Relaxed point defects in RuPt7 (Fm-3m)

Each is one defect in a periodic cell, named by the atoms that it adds and removes. Nearby atoms may have rearranged, and its site needn't be the most stable one. Unless it was free, the lattice is the bulk crystal's, which may come from another functional.

One Pt vacancy (Pt55Ru8, net moment 1.1 μB), relaxed in r2SCAN:
63
Lattice="-7.8473 -7.8473 0 7.8473 0 -7.8869 15.6946 -15.6946 -15.7737" pbc="T T T"
Pt 13.726 -15.68 -17.752
Pt 15.68 -13.726 -17.752
Pt 11.771 -17.653 -17.742
Pt 17.653 -11.771 -17.742
Pt 9.817 -17.665 -15.758
Pt 11.771 -15.695 -15.774
Pt 13.724 -13.724 -15.79
Pt 15.695 -11.771 -15.774
Pt 7.861 -17.663 -13.795
Pt 9.816 -15.709 -13.795
Pt 7.833 -13.726 -13.795
Pt 11.771 -13.736 -13.806
Pt 9.806 -11.771 -13.806
Pt 13.736 -11.771 -13.806
Pt 11.771 -9.806 -13.806
Pt 13.726 -7.833 -13.795
Pt 5.889 -17.652 -11.83
Pt 7.847 -15.695 -11.83
Pt 5.831 -13.678 -11.83
Pt 9.805 -13.737 -11.83
Ru 7.823 -11.771 -11.83
Pt 11.771 -11.771 -11.83
Pt 9.805 -9.805 -11.83
Ru 11.771 -7.823 -11.83
Pt 3.924 -13.681 -9.913
Pt 5.834 -11.771 -9.913
Pt 3.924 -9.861 -9.913
Pt 7.833 -9.816 -9.866
Pt 5.878 -7.861 -9.866
Pt 9.816 -7.833 -9.866
Pt 7.861 -5.878 -9.866
Pt 9.861 -3.924 -9.913
Pt 1.97 -13.724 -7.903
Ru 3.924 -11.771 -7.919
Pt 1.97 -9.817 -7.903
Pt 5.877 -9.817 -7.903
Pt 3.924 -7.847 -7.887
Ru 7.847 -7.847 -7.887
Pt 1.97 -5.877 -7.871
Pt 5.877 -5.877 -7.871
Ru 3.924 -3.924 -7.855
Pt 7.847 -3.924 -7.887
Pt 5.877 -1.97 -7.871
Pt -2.013 -11.771 -5.86
Pt -0.014 -9.816 -5.908
Pt 1.969 -7.833 -5.908
Pt 0.014 -5.878 -5.908
Pt 3.924 -5.834 -5.86
Pt 2.013 -3.924 -5.86
Pt 3.924 -2.013 -5.86
Pt 5.878 -0.014 -5.908
Pt -2.016 -9.864 -3.943
Pt 0 -7.847 -3.943
Pt -1.958 -5.889 -3.943
Pt 2.016 -5.831 -3.943
Ru 0.025 -3.924 -3.943
Pt 2.016 -2.016 -3.943
Ru 3.924 -0.025 -3.943
Pt -3.924 -5.888 -1.968
Pt -1.959 -3.924 -1.968
Pt 0.014 -1.969 -1.979
Pt 1.969 -0.014 -1.979
Ru 0 0 0
